Relaxed structures from a DFT study of these cases:
- a single Ru adatom on a free monolayer of MoS2, with one top S in 16 missing
- a 2-atom Ru cluster on a free monolayer of MoS2, with one top S in 16 missing
- a 3-atom Ru cluster on a free monolayer of MoS2, with one top S in 16 missing
- a 4-atom Ru cluster on a free monolayer of MoS2, with one top S in 16 missing
- a 5-atom Ru cluster on a free monolayer of MoS2, with one top S in 16 missing
- a 6-atom Ru cluster on a free monolayer of MoS2, with one top S in 16 missing

They can include metastable forms and reference structures, such as a clean host or a free molecule. Learned potentials proposed many of the starting structures, and made any amorphous part.

A slab (Mo16Ru3S31, net moment 4 μB), relaxed in rev-vdW-DF2 with the first atom held:
50
Lattice="12.6927 0 0 -6.3464 10.9922 0 0 0 21.7" pbc="T T F"
S 1.587 0.916 2.052
S 4.744 0.882 2.108
S 7.911 0.882 2.108
S 11.069 0.917 2.051
S -0.018 3.629 2.133
S 3.171 3.642 2.131
S 6.328 3.633 2.124
S 9.485 3.642 2.13
S -1.612 6.36 2.133
S 1.575 6.36 2.134
S -3.147 9.071 2.061
S -0.019 9.101 2.102
S 3.109 9.071 2.061
S 6.328 9.123 2.097
S 4.779 6.402 2.177
S 7.876 6.402 2.177
Mo -4.725 10.067 3.572
Mo 4.687 10.068 3.571
Mo -0.019 1.762 3.657
Mo 3.152 1.794 3.672
Mo 6.328 1.792 3.684
Mo 9.504 1.794 3.672
Mo -1.612 4.534 3.701
Mo 1.575 4.534 3.701
Mo 4.767 4.533 3.704
Mo 7.888 4.533 3.704
Mo -3.19 7.296 3.708
Mo -0.018 7.282 3.689
Mo 3.153 7.296 3.708
Mo 6.328 7.38 3.744
Mo -1.6 10.027 3.661
Mo 1.563 10.027 3.66
S 1.535 0.803 5.241
S 11.12 0.803 5.241
S 4.737 0.865 5.235
S 7.918 0.865 5.234
S -0.019 3.59 5.246
S -3.221 9.142 5.216
S -0.018 9.125 5.241
S 3.184 9.142 5.216
S 3.158 3.607 5.26
S 6.328 3.606 5.28
S 9.497 3.607 5.26
S -1.595 6.37 5.263
S 1.558 6.369 5.264
S 4.726 6.383 5.316
S 7.931 6.383 5.316
Ru 6.327 9.653 5.54
Ru 6.328 7.526 6.606
Ru 6.329 9.169 8.063

A slab (Mo16Ru4S31, net moment 2 μB), relaxed in r2SCAN+rVV10 with the first atom held:
51
Lattice="12.6927 0 0 -6.3464 10.9922 0 0 0 21.7" pbc="T T F"
S 1.587 0.916 2.052
S 4.774 0.9 2.011
S 7.92 0.901 2.009
S 11.11 0.915 2.048
S 3.18 3.675 2.02
S 6.351 3.675 2.008
S 9.518 3.679 2.021
S -1.577 6.388 2.031
S 1.581 6.391 2.033
S 4.748 6.429 2.007
S 7.947 6.426 2.01
S -3.181 9.164 2.041
S 0.001 9.152 2.035
S 3.186 9.162 2.037
S 0.002 3.621 2.064
S 6.35 9.197 2.132
Mo 0.001 1.768 3.597
Mo 3.223 1.847 3.579
Mo 6.347 1.84 3.571
Mo 9.475 1.846 3.573
Mo -1.601 4.559 3.602
Mo 1.607 4.559 3.599
Mo 4.779 4.589 3.569
Mo 7.919 4.588 3.574
Mo -3.157 7.32 3.586
Mo 0.001 7.315 3.587
Mo 3.164 7.323 3.587
Mo 6.349 7.299 3.567
Mo -4.734 10.113 3.615
Mo -1.578 10.082 3.595
Mo 1.583 10.082 3.59
Mo 4.741 10.112 3.611
S 4.798 0.924 5.142
S 7.9 0.924 5.138
S 3.217 3.679 5.137
S 6.348 3.676 5.135
S 9.485 3.673 5.138
S -1.574 6.396 5.142
S 1.577 6.396 5.138
S 0.004 9.155 5.14
S 0.007 3.602 5.162
S 4.735 6.452 5.158
S 7.965 6.453 5.159
S -3.182 9.131 5.161
S 3.189 9.135 5.156
S 1.8 0.941 5.283
S 10.893 0.948 5.281
Ru 6.344 7.945 6.036
Ru -0.001 1.494 6.321
Ru -5.126 10.034 6.304
Ru 5.128 10.037 6.296

A slab (Mo16Ru4S31, net moment 4 μB), relaxed in r2SCAN+rVV10 with the first atom held:
51
Lattice="12.6927 0 0 -6.3464 10.9922 0 0 0 21.7" pbc="T T F"
S 1.587 0.916 2.052
S 6.348 9.162 2.013
S 4.766 0.922 2.067
S 7.926 0.923 2.065
S 11.108 0.911 2.054
S 0.002 3.667 2.068
S 3.18 3.663 2.071
S 6.347 3.66 2.067
S 9.516 3.663 2.069
S -1.585 6.414 2.066
S 1.587 6.413 2.068
S 4.762 6.416 2.052
S 7.93 6.417 2.051
S -3.176 9.165 2.051
S 0.002 9.167 2.069
S 3.181 9.165 2.054
Mo 0.002 1.817 3.618
Mo 3.188 1.818 3.623
Mo 6.347 1.835 3.639
Mo 9.506 1.817 3.618
Mo -1.589 4.579 3.623
Mo 1.592 4.58 3.624
Mo 4.782 4.578 3.623
Mo 7.913 4.576 3.618
Mo -3.185 7.338 3.615
Mo 0.002 7.335 3.623
Mo 3.19 7.338 3.618
Mo 6.347 7.367 3.562
Mo -4.791 10.06 3.562
Mo -1.59 10.099 3.618
Mo 1.595 10.1 3.618
Mo 4.798 10.057 3.565
S 1.56 0.881 5.19
S 4.758 0.914 5.195
S 7.938 0.916 5.193
S 11.133 0.888 5.192
S 0 3.662 5.171
S 3.185 3.66 5.171
S 6.349 3.67 5.195
S 9.51 3.66 5.171
S -1.589 6.416 5.171
S 1.591 6.417 5.171
S 4.779 6.457 5.19
S 7.922 6.453 5.19
S -3.211 9.153 5.19
S 0.001 9.175 5.171
S 3.213 9.155 5.192
Ru 5.06 9.906 6.349
Ru 6.352 7.681 6.35
Ru -5.06 9.898 6.35
Ru 6.331 9.171 8.177

A slab (Mo16Ru4S31, net moment 4 μB), relaxed in r2SCAN+rVV10 with the first atom held:
51
Lattice="12.6927 0 0 -6.3464 10.9922 0 0 0 21.7" pbc="T T F"
S 1.587 0.916 2.052
S 4.763 0.935 2.008
S 7.96 0.904 2.024
S 11.139 0.9 2.049
S 9.553 3.642 2.03
S 3.171 3.67 2.042
S 6.335 3.657 2.008
S 0.038 9.147 2.03
S 3.206 9.144 2.05
S -0.009 3.678 2.055
S -1.605 6.427 2.079
S 1.574 6.418 2.055
S 4.766 6.416 2.054
S 7.938 6.409 2.057
S -3.165 9.163 2.055
S 6.384 9.141 2.188
Mo 0.01 1.847 3.612
Mo 3.19 1.84 3.599
Mo 6.362 1.827 3.571
Mo 9.53 1.809 3.592
Mo 7.939 4.52 3.571
Mo -1.604 4.575 3.62
Mo 1.585 4.584 3.606
Mo 4.765 4.566 3.6
Mo 3.169 7.316 3.613
Mo 6.356 7.259 3.64
Mo -3.206 7.351 3.598
Mo -0.001 7.351 3.62
Mo -4.693 10.108 3.639
Mo -1.529 10.106 3.571
Mo 1.614 10.084 3.592
Mo 4.754 10.083 3.618
S 4.798 0.936 5.136
S 7.944 0.913 5.147
S 6.351 3.625 5.137
S 11.155 0.935 5.197
S 1.578 0.954 5.186
S 9.514 3.628 5.152
S 0 3.686 5.163
S 3.181 3.663 5.154
S 7.855 6.217 5.229
S 1.571 6.406 5.163
S 4.726 6.405 5.188
S -1.646 6.45 5.193
S 3.184 9.113 5.198
S 0.031 9.188 5.152
S -3.043 9.329 5.225
Ru 5.259 9.792 6.158
Ru -3.511 7.527 6.317
Ru 6.452 7.716 6.324
Ru -5.038 9.8 6.323

A slab (Mo16Ru4S31, net moment 4 μB), relaxed in r2SCAN+rVV10 with the first atom held:
51
Lattice="12.6927 0 0 -6.3464 10.9922 0 0 0 21.7" pbc="T T F"
S 1.587 0.916 2.052
S 11.104 1.055 1.884
S 3.059 9.104 1.884
S 4.732 0.942 2.032
S 7.895 0.946 1.987
S -0.011 3.71 2.017
S 3.162 3.678 2.048
S 6.317 3.687 2.032
S 9.483 3.716 2.006
S -1.634 6.447 2.03
S 1.548 6.411 2.017
S -0.057 9.177 2.006
S 6.335 9.175 1.988
S 4.766 6.423 2.052
S 7.875 6.468 2.078
S -3.244 9.194 2.078
Mo 4.636 10.156 3.289
Mo 9.506 1.855 3.522
Mo 1.567 10.089 3.522
Mo 3.167 1.849 3.607
Mo 6.33 1.849 3.579
Mo 0.002 1.867 3.555
Mo -1.613 4.604 3.574
Mo 1.567 4.599 3.589
Mo 4.749 4.589 3.606
Mo 7.899 4.59 3.585
Mo 3.15 7.32 3.555
Mo -3.207 7.355 3.616
Mo -0.027 7.351 3.574
Mo 6.276 7.412 3.617
Mo -4.86 10.107 3.617
Mo -1.605 10.112 3.585
S 11.134 0.871 5.048
S 3.233 9.171 5.048
S 7.942 0.919 5.09
S -0.027 3.685 5.128
S 9.504 3.654 5.116
S -1.594 6.424 5.141
S 1.562 6.437 5.128
S 0.008 9.191 5.116
S 1.552 0.935 5.201
S 4.757 0.936 5.153
S 3.15 3.685 5.159
S 6.335 3.668 5.153
S 4.733 6.444 5.201
S 7.938 6.415 5.189
S -3.166 9.166 5.189
Ru 5.667 9.56 5.457
Ru 6.433 7.564 6.485
Ru -4.914 9.895 6.485
Ru 6.207 9.248 8.077

A slab (Mo16Ru4S31, net moment 2 μB), relaxed in r2SCAN+rVV10 with the first atom held:
51
Lattice="12.6927 0 0 -6.3464 10.9922 0 0 0 21.7" pbc="T T F"
S 1.587 0.916 2.052
S -3.133 9.054 2.088
S 6.314 9.054 2.091
S 7.933 0.821 2.242
S 11.085 0.85 2.166
S 4.783 0.851 2.165
S -0.009 3.627 2.214
S 3.189 3.622 2.219
S 6.336 3.575 2.227
S 9.532 3.575 2.224
S 7.935 6.348 2.245
S 0.024 9.067 2.221
S 3.161 9.068 2.227
S -1.59 6.353 2.26
S 1.593 6.356 2.254
S 4.772 6.354 2.266
Mo -4.756 10.029 3.505
Mo -0.005 1.743 3.699
Mo 3.177 1.736 3.704
Mo -1.626 10.007 3.689
Mo 4.811 10.008 3.695
Mo 6.335 1.737 3.782
Mo 9.532 1.739 3.78
Mo 7.935 4.447 3.783
Mo -1.597 4.497 3.802
Mo 1.59 4.508 3.785
Mo 4.775 4.496 3.807
Mo -3.164 7.333 3.763
Mo -0.002 7.264 3.812
Mo 3.182 7.265 3.815
Mo 6.347 7.337 3.767
Mo 1.59 9.994 3.8
S 1.576 0.717 5.234
S 7.938 6.309 5.223
S 4.685 0.765 5.302
S 7.935 0.83 5.341
S 11.181 0.773 5.299
S 0.01 3.542 5.308
S 3.166 3.538 5.31
S 9.528 3.554 5.349
S -0.086 9.105 5.326
S 3.266 9.108 5.328
S 6.344 3.553 5.351
S -1.586 6.339 5.398
S 1.589 6.333 5.358
S 4.767 6.342 5.403
Ru -3.519 9.387 5.655
Ru 6.738 9.393 5.663
Ru -3.376 7.188 6.629
Ru 6.559 7.189 6.629
S -4.756 8.793 7.75

A slab (Mo16Ru4S31, net moment 2 μB), relaxed in PBEsol with the first atom held:
51
Lattice="12.6927 0 0 -6.3464 10.9922 0 0 0 21.7" pbc="T T F"
S 1.587 0.916 2.052
S 4.75 0.949 2.029
S 7.937 0.923 2.025
S 11.121 0.948 2.002
S -0.017 3.699 2.044
S 6.321 3.67 2.029
S 9.528 3.668 2.036
S 1.556 6.423 2.044
S 3.16 9.146 2.002
S 0.009 9.165 2.036
S 3.168 3.677 2.059
S -1.621 6.441 2.078
S 4.768 6.425 2.052
S 7.933 6.424 2.059
S -3.176 9.168 2.058
S 6.378 9.151 2.109
Mo 4.728 10.104 3.524
Mo 3.18 1.838 3.606
Mo 6.351 1.839 3.583
Mo 9.519 1.824 3.576
Mo -0.001 1.86 3.584
Mo 7.917 4.543 3.58
Mo -1.613 4.585 3.609
Mo 1.573 4.597 3.595
Mo 4.766 4.585 3.607
Mo 3.157 7.33 3.584
Mo 6.367 7.315 3.604
Mo -3.223 7.366 3.597
Mo -0.009 7.363 3.609
Mo -4.73 10.078 3.604
Mo -1.555 10.123 3.58
Mo 1.601 10.094 3.576
S 4.782 0.947 5.145
S 7.946 0.918 5.133
S 11.163 0.916 5.135
S 6.339 3.643 5.145
S 9.505 3.637 5.134
S -0.008 3.687 5.139
S 3.166 3.677 5.141
S 1.571 6.421 5.138
S 3.209 9.125 5.135
S 0.024 9.2 5.134
S 1.543 0.908 5.157
S -1.644 6.455 5.161
S 4.753 6.468 5.157
S 7.856 6.228 5.272
S -3.044 9.332 5.272
Ru 5.319 9.762 5.941
Ru -3.44 7.491 6.306
Ru 6.511 7.669 6.278
Ru -4.963 9.779 6.278

A slab (Mo16Ru4S31, net moment 4 μB), relaxed in rev-vdW-DF2 with the first atom held:
51
Lattice="12.6927 0 0 -6.3464 10.9922 0 0 0 21.7" pbc="T T F"
S 1.587 0.916 2.052
S 4.758 0.944 2.007
S 7.954 0.913 2.018
S 11.136 0.912 2.038
S 3.169 3.676 2.042
S 6.33 3.667 2.007
S 9.548 3.653 2.026
S 0.032 9.156 2.026
S 3.2 9.151 2.038
S -0.01 3.687 2.051
S -1.613 6.437 2.078
S 1.57 6.425 2.051
S 4.768 6.427 2.052
S 7.933 6.421 2.059
S -3.172 9.17 2.059
S 6.381 9.15 2.163
Mo 3.187 1.846 3.611
Mo 6.359 1.835 3.58
Mo 9.527 1.817 3.597
Mo 0.007 1.854 3.617
Mo 7.935 4.531 3.581
Mo -1.607 4.582 3.628
Mo 1.583 4.592 3.615
Mo 4.762 4.576 3.611
Mo 3.166 7.325 3.617
Mo 6.356 7.283 3.646
Mo -3.211 7.359 3.616
Mo -0.004 7.359 3.628
Mo -4.707 10.105 3.646
Mo -1.534 10.114 3.582
Mo 1.611 10.092 3.597
Mo 4.753 10.09 3.614
S 4.796 0.945 5.159
S 7.943 0.92 5.165
S 11.155 0.946 5.212
S 1.571 0.954 5.207
S 6.348 3.633 5.159
S 9.511 3.635 5.172
S -0.002 3.691 5.182
S 3.178 3.671 5.177
S 1.57 6.415 5.182
S 4.728 6.421 5.208
S -1.642 6.454 5.212
S 3.18 9.118 5.212
S 0.03 9.197 5.172
S 7.845 6.219 5.256
S -3.04 9.348 5.258
Ru 5.269 9.792 6.134
Ru -3.505 7.53 6.357
Ru 6.464 7.701 6.364
Ru -5.016 9.8 6.364

A slab (Mo16Ru4S31, net moment 4 μB), relaxed in PBEsol with the first atom held:
51
Lattice="12.6927 0 0 -6.3464 10.9922 0 0 0 21.7" pbc="T T F"
S 1.587 0.916 2.052
S 11.103 1.077 1.875
S 3.04 9.096 1.875
S 4.729 0.946 2.029
S 7.891 0.949 1.984
S -0.015 3.714 2.013
S 3.161 3.679 2.048
S 6.313 3.689 2.028
S 9.48 3.722 2.001
S 1.543 6.413 2.013
S -1.64 6.452 2.028
S -0.063 9.179 2.001
S 6.335 9.176 1.986
S 4.765 6.426 2.051
S 7.869 6.476 2.075
S -3.252 9.197 2.076
Mo 4.617 10.167 3.256
Mo -0.002 1.872 3.543
Mo 9.505 1.861 3.509
Mo 3.144 7.323 3.543
Mo 1.562 10.087 3.509
Mo 3.167 1.849 3.599
Mo 6.328 1.852 3.568
Mo -1.617 4.609 3.562
Mo 1.564 4.602 3.577
Mo 4.749 4.591 3.598
Mo 7.894 4.592 3.572
Mo -3.21 7.358 3.61
Mo -0.033 7.353 3.562
Mo 6.274 7.415 3.609
Mo -4.863 10.108 3.61
Mo -1.609 10.117 3.572
S 11.131 0.869 5.023
S 3.234 9.175 5.023
S 4.757 0.937 5.136
S 7.941 0.92 5.068
S -0.031 3.689 5.108
S 3.148 3.688 5.14
S 6.334 3.67 5.135
S 9.499 3.658 5.095
S -1.595 6.426 5.124
S 1.556 6.439 5.108
S 0.003 9.194 5.095
S 1.546 0.937 5.187
S 4.729 6.45 5.186
S 7.928 6.416 5.169
S -3.171 9.175 5.169
Ru 5.63 9.582 5.42
Ru 6.413 7.57 6.418
Ru -4.929 9.91 6.418
Ru 6.236 9.232 8.006

A slab (Mo16Ru4S31, net moment 4 μB), relaxed in rev-vdW-DF2 with the first atom held:
51
Lattice="12.6927 0 0 -6.3464 10.9922 0 0 0 21.7" pbc="T T F"
S 1.587 0.916 2.052
S 11.106 1.066 1.877
S 3.057 9.109 1.877
S 4.732 0.947 2.023
S 7.898 0.952 1.978
S -0.011 3.716 2.009
S 3.165 3.685 2.041
S 6.318 3.696 2.023
S 9.483 3.726 1.998
S 1.55 6.42 2.009
S -1.636 6.456 2.024
S -0.058 9.184 1.998
S 6.339 9.181 1.994
S 4.771 6.435 2.053
S 7.871 6.479 2.08
S -3.248 9.204 2.08
Mo 4.63 10.167 3.295
Mo 9.508 1.864 3.525
Mo 1.567 10.094 3.525
Mo 0.001 1.876 3.56
Mo 3.17 1.855 3.612
Mo 6.332 1.856 3.58
Mo -1.612 4.612 3.578
Mo 1.568 4.607 3.591
Mo 4.752 4.595 3.614
Mo 7.899 4.595 3.59
Mo 3.149 7.329 3.561
Mo -3.206 7.363 3.626
Mo -0.027 7.358 3.578
Mo 6.279 7.421 3.639
Mo -4.861 10.111 3.639
Mo -1.603 10.122 3.591
S 7.943 0.926 5.103
S 11.132 0.885 5.069
S -0.026 3.695 5.144
S 9.506 3.66 5.132
S 1.56 6.442 5.145
S 0.011 9.197 5.132
S 3.226 9.178 5.069
S 4.762 0.945 5.17
S 1.555 0.954 5.222
S 3.15 3.692 5.174
S 6.337 3.671 5.17
S -1.59 6.429 5.16
S 4.724 6.445 5.222
S 7.943 6.413 5.209
S -3.155 9.174 5.21
Ru 5.654 9.576 5.473
Ru 6.424 7.56 6.504
Ru -4.908 9.916 6.504
Ru 6.225 9.246 8.09

A slab (Mo16Ru5S31, net moment 2 μB), relaxed in r2SCAN+rVV10 with the first atom held:
52
Lattice="12.6927 0 0 -6.3464 10.9922 0 0 0 21.7" pbc="T T F"
S 1.587 0.916 2.052
S 11.067 0.98 1.969
S 3.042 9.054 2.022
S 6.281 9.079 1.992
S 4.728 0.877 2.138
S 7.886 0.854 2.125
S 6.292 3.599 2.137
S 9.496 3.617 2.103
S -0.012 3.671 2.099
S -1.589 6.36 2.12
S 1.556 6.366 2.138
S 7.861 6.369 2.132
S -3.22 9.124 2.108
S 3.171 3.639 2.15
S 4.741 6.354 2.157
S -0.035 9.109 2.155
Mo 4.669 10.08 3.381
Mo -0.003 1.807 3.597
Mo 9.498 1.768 3.645
Mo -3.192 7.251 3.631
Mo -4.921 10.076 3.567
Mo 3.14 1.798 3.694
Mo 6.318 1.776 3.702
Mo -1.611 4.526 3.677
Mo 1.568 4.542 3.695
Mo 4.748 4.531 3.733
Mo 7.898 4.49 3.663
Mo -0.026 7.272 3.708
Mo 3.158 7.267 3.68
Mo 6.276 7.352 3.68
Mo -1.628 10.038 3.657
Mo 1.576 10.036 3.689
S 11.181 0.791 5.134
S -3.444 9.135 5.139
S 1.517 0.833 5.21
S 7.931 0.861 5.24
S -0.024 3.592 5.212
S 9.5 3.581 5.217
S 7.933 6.305 5.2
S 3.333 9.11 5.183
S 4.709 0.864 5.288
S 3.139 3.616 5.269
S 6.34 3.598 5.264
S -1.594 6.349 5.288
S 1.579 6.367 5.252
S 4.765 6.412 5.311
S -0.041 9.105 5.296
Ru 5.759 9.526 5.551
Ru -1.915 9.87 6.431
Ru -3.311 7.449 6.521
Ru 6.632 7.5 6.558
Ru -4.78 9.622 6.848

A slab (Mo16Ru5S31, net moment 4 μB), relaxed in r2SCAN+rVV10 with the first atom held:
52
Lattice="12.6927 0 0 -6.3464 10.9922 0 0 0 21.7" pbc="T T F"
S 1.587 0.916 2.052
S 7.9 0.888 2.049
S 11.101 0.972 1.95
S 9.516 3.642 2.038
S 3.076 9.09 1.975
S 6.319 9.099 2.032
S 4.733 0.906 2.08
S 3.182 3.648 2.09
S 6.313 3.626 2.07
S 0.004 3.671 2.052
S -1.57 6.383 2.058
S 1.58 6.39 2.074
S 4.761 6.388 2.103
S 7.882 6.378 2.072
S -0.027 9.134 2.084
S -3.218 9.16 2.079
Mo 4.677 10.09 3.397
Mo 0.002 1.831 3.586
Mo 6.34 1.802 3.63
Mo 9.51 1.794 3.579
Mo -1.593 4.549 3.615
Mo 7.92 4.51 3.606
Mo 1.586 4.563 3.633
Mo -3.179 7.261 3.575
Mo 0.001 7.298 3.644
Mo 3.167 7.303 3.623
Mo -4.875 10.095 3.599
Mo -1.596 10.072 3.605
Mo 1.582 10.068 3.609
Mo 3.154 1.819 3.655
Mo 4.763 4.549 3.664
Mo 6.333 7.325 3.652
S 11.153 0.88 5.134
S -3.305 9.131 5.064
S 1.538 0.893 5.214
S 4.746 0.909 5.241
S 7.944 0.888 5.172
S -0.008 3.641 5.165
S 3.16 3.65 5.211
S 6.353 3.617 5.196
S 9.519 3.599 5.156
S 7.966 6.288 5.19
S -1.579 6.376 5.218
S 1.593 6.385 5.189
S 4.776 6.426 5.239
S 0.013 9.119 5.25
S 3.258 9.127 5.151
Ru 5.568 9.64 5.621
Ru 6.633 7.576 6.399
Ru -1.812 9.903 6.357
Ru -3.309 7.493 6.487
Ru -4.832 9.73 6.531

A slab (Mo16Ru5S31, net moment 2 μB), relaxed in r2SCAN+rVV10 with the first atom held:
52
Lattice="12.6927 0 0 -6.3464 10.9922 0 0 0 21.7" pbc="T T F"
S 1.587 0.916 2.052
S -3.117 9.089 2.01
S 4.766 0.882 2.085
S 7.933 0.877 2.087
S 11.118 0.855 2.116
S 0.023 3.607 2.108
S 3.197 3.624 2.126
S 6.328 3.614 2.103
S 9.54 3.594 2.085
S -1.545 6.332 2.065
S 7.931 6.341 2.061
S 1.611 6.351 2.111
S 4.759 6.363 2.125
S 0.017 9.095 2.067
S 3.195 9.1 2.125
S 6.329 9.114 2.072
Mo -4.72 10.018 3.512
Mo -1.572 4.52 3.647
Mo 7.942 4.496 3.627
Mo -3.146 7.261 3.584
Mo 0.012 7.271 3.643
Mo 6.373 7.306 3.619
Mo -1.564 10.027 3.615
Mo 1.568 10.034 3.63
Mo 0.005 1.779 3.667
Mo 3.176 1.776 3.652
Mo 6.347 1.783 3.658
Mo 9.519 1.773 3.655
Mo 1.6 4.524 3.675
Mo 4.777 4.535 3.692
Mo 3.177 7.267 3.691
Mo 4.796 10.022 3.661
S 7.952 6.36 5.139
S -3.209 9.107 5.123
S 1.569 0.764 5.178
S 4.759 0.848 5.199
S 7.931 0.858 5.206
S 11.111 0.86 5.24
S 0.004 3.612 5.221
S 3.181 3.596 5.231
S 6.37 3.607 5.223
S 9.527 3.61 5.202
S -1.59 6.365 5.185
S 1.576 6.351 5.231
S -0.015 9.11 5.189
S 3.072 9.08 5.233
S 4.818 6.45 5.274
Ru 6.673 9.147 5.654
Ru 4.651 9.835 6.542
Ru -4.207 9.258 7.114
Ru 7.615 7.061 7.207
Ru 5.395 7.619 7.196

A slab (Mo16Ru5S31, net moment 2 μB), relaxed in r2SCAN+rVV10 with the first atom held:
52
Lattice="12.6927 0 0 -6.3464 10.9922 0 0 0 21.7" pbc="T T F"
S 1.587 0.916 2.052
S 11.103 1.025 1.925
S 3.067 9.097 1.941
S 7.896 0.934 2.019
S -0.003 3.692 2.041
S 9.486 3.694 2.037
S -1.611 6.418 2.039
S 1.566 6.4 2.046
S -0.055 9.162 2.027
S 6.309 9.164 2.01
S 4.735 0.928 2.053
S 3.17 3.667 2.072
S 6.323 3.67 2.058
S 4.772 6.421 2.085
S 7.876 6.438 2.081
S -3.233 9.173 2.061
Mo 4.647 10.15 3.365
Mo 3.166 1.83 3.628
Mo 6.33 1.835 3.61
Mo 9.508 1.837 3.558
Mo 0.011 1.852 3.582
Mo -1.605 4.585 3.596
Mo 1.573 4.586 3.616
Mo 4.759 4.573 3.633
Mo 7.898 4.574 3.615
Mo -3.2 7.327 3.604
Mo -0.021 7.333 3.595
Mo 3.155 7.308 3.597
Mo 6.308 7.404 3.635
Mo -4.852 10.086 3.593
Mo -1.615 10.095 3.599
Mo 1.553 10.081 3.552
S 7.938 0.906 5.127
S 11.152 0.882 5.1
S 9.507 3.643 5.144
S -0.011 9.174 5.138
S 3.188 9.155 5.093
S 1.557 0.882 5.203
S 4.751 0.912 5.176
S -0.02 3.667 5.154
S 3.156 3.665 5.183
S 6.337 3.653 5.185
S -1.599 6.412 5.153
S 1.564 6.421 5.16
S 4.765 6.42 5.237
S 7.93 6.424 5.173
S -3.216 9.147 5.159
Ru 5.598 9.579 5.575
Ru 6.461 7.49 6.549
Ru -4.907 9.754 6.508
Ru 4.788 8.993 7.692
Ru 6.875 8.983 8.538

A slab (Mo16Ru5S31, net moment 4 μB), relaxed in r2SCAN+rVV10 with the first atom held:
52
Lattice="12.6927 0 0 -6.3464 10.9922 0 0 0 21.7" pbc="T T F"
S 1.587 0.916 2.052
S 3.147 3.698 2.046
S 4.676 6.407 1.989
S 7.97 6.393 2.023
S 6.354 9.167 2.047
S 4.759 0.917 2.074
S 7.894 0.914 2.08
S 11.081 0.896 2.064
S -0.039 3.73 2.052
S 6.335 3.674 2.067
S 9.5 3.687 2.085
S -1.623 6.441 2.093
S 1.524 6.439 2.063
S -3.213 9.184 2.11
S -0.051 9.19 2.103
S 3.124 9.182 2.064
Mo 6.317 7.286 3.469
Mo 9.473 1.845 3.589
Mo 0.008 1.896 3.554
Mo 3.185 1.871 3.598
Mo 6.322 1.857 3.643
Mo 1.56 4.612 3.62
Mo 4.744 4.602 3.6
Mo 7.893 4.593 3.636
Mo -3.206 7.355 3.648
Mo -0.042 7.354 3.649
Mo 3.117 7.352 3.6
Mo 4.762 10 3.604
Mo -4.811 10.097 3.64
Mo -1.61 4.611 3.652
Mo -1.626 10.11 3.67
Mo 1.547 10.089 3.659
S 11.152 0.847 5.043
S 1.604 0.999 5.149
S 4.701 6.474 5.144
S 7.902 0.922 5.241
S 4.73 0.961 5.201
S -0.021 3.708 5.231
S 3.162 3.699 5.158
S 6.311 3.694 5.192
S 9.502 3.675 5.234
S -1.619 6.443 5.207
S 1.556 6.433 5.179
S 7.867 6.506 5.18
S -0.041 9.178 5.219
S 3.165 9.156 5.213
S -3.265 9.184 5.253
Ru 6.24 8.182 5.794
Ru 9.74 1.7 6.396
Ru -5.252 10.179 6.41
Ru -0.141 1.658 6.49
Ru 4.978 10.23 6.539

A slab (Mo16Ru5S31, net moment 2 μB), relaxed in r2SCAN+rVV10 with the first atom held:
52
Lattice="12.6927 0 0 -6.3464 10.9922 0 0 0 21.7" pbc="T T F"
S 1.587 0.916 2.052
S 6.344 9.128 2.049
S 4.765 0.918 2.086
S 7.924 0.916 2.087
S 11.099 0.915 2.054
S 6.346 3.649 2.089
S -0.004 3.672 2.071
S 3.181 3.653 2.091
S 9.505 3.653 2.094
S -1.591 6.404 2.077
S 1.586 6.404 2.078
S 4.776 6.414 2.092
S 7.912 6.412 2.093
S -3.169 9.148 2.057
S 3.164 9.148 2.059
S -0.001 9.156 2.076
Mo -0.003 1.824 3.612
Mo 3.179 1.807 3.64
Mo 9.508 1.806 3.643
Mo -1.594 4.574 3.637
Mo 1.588 4.573 3.635
Mo 4.782 4.564 3.644
Mo 7.906 4.564 3.648
Mo -3.181 7.334 3.631
Mo -0.003 7.325 3.632
Mo 3.176 7.333 3.631
Mo 6.343 7.354 3.635
Mo -4.785 10.067 3.557
Mo -1.588 10.082 3.627
Mo 1.583 10.081 3.631
Mo 4.782 10.065 3.558
Mo 6.344 1.825 3.661
S 1.538 0.872 5.194
S 4.752 0.898 5.207
S 7.935 0.898 5.209
S 11.149 0.871 5.196
S 3.176 3.648 5.188
S 9.514 3.648 5.19
S -0.003 3.654 5.179
S 6.342 3.656 5.222
S -1.588 6.41 5.183
S 1.583 6.409 5.182
S 4.746 6.428 5.214
S 7.942 6.431 5.216
S -3.224 9.164 5.177
S -0.004 9.159 5.186
S 3.22 9.162 5.179
Ru -5.176 9.855 6.346
Ru 6.341 7.585 6.437
Ru 5.168 9.855 6.351
Ru 5.229 8.739 8.388
Ru 7.463 8.741 8.385

A slab (Mo16Ru5S31, net moment 4 μB), relaxed in PBEsol with the first atom held:
52
Lattice="12.6927 0 0 -6.3464 10.9922 0 0 0 21.7" pbc="T T F"
S 1.587 0.916 2.052
S 4.653 6.389 1.942
S -0.034 3.713 2.047
S 3.144 3.694 2.03
S 6.335 3.672 2.042
S 1.525 6.426 2.042
S 7.995 6.38 1.966
S 3.114 9.175 2.039
S 6.361 9.191 2.024
S 4.762 0.918 2.056
S 7.899 0.913 2.063
S 11.078 0.894 2.067
S 9.505 3.682 2.062
S -1.613 6.436 2.059
S -3.199 9.196 2.083
S -0.043 9.194 2.082
Mo 6.317 7.265 3.376
Mo 0.013 1.881 3.557
Mo 3.19 1.873 3.582
Mo 6.324 1.861 3.611
Mo 9.463 1.854 3.569
Mo -1.613 4.615 3.622
Mo 1.565 4.606 3.601
Mo 4.743 4.607 3.567
Mo 7.897 4.6 3.595
Mo 3.119 7.343 3.569
Mo -3.199 7.358 3.598
Mo -0.037 7.352 3.614
Mo 4.741 9.976 3.578
Mo -4.793 10.097 3.62
Mo -1.617 10.112 3.646
Mo 1.554 10.083 3.635
S 11.118 0.835 5.002
S 3.174 3.705 5.13
S 6.317 3.702 5.146
S 1.556 6.432 5.142
S 4.71 6.483 5.111
S 7.866 6.527 5.114
S 7.89 0.921 5.216
S 1.643 1.012 5.158
S 4.744 0.963 5.168
S -0.027 3.695 5.187
S 9.502 3.715 5.218
S -1.618 6.452 5.159
S 3.158 9.141 5.196
S -3.26 9.188 5.208
S -0.034 9.172 5.181
Ru 6.252 8.237 5.599
Ru 9.719 1.744 6.303
Ru -5.233 10.2 6.32
Ru -0.138 1.626 6.391
Ru 4.976 10.193 6.435
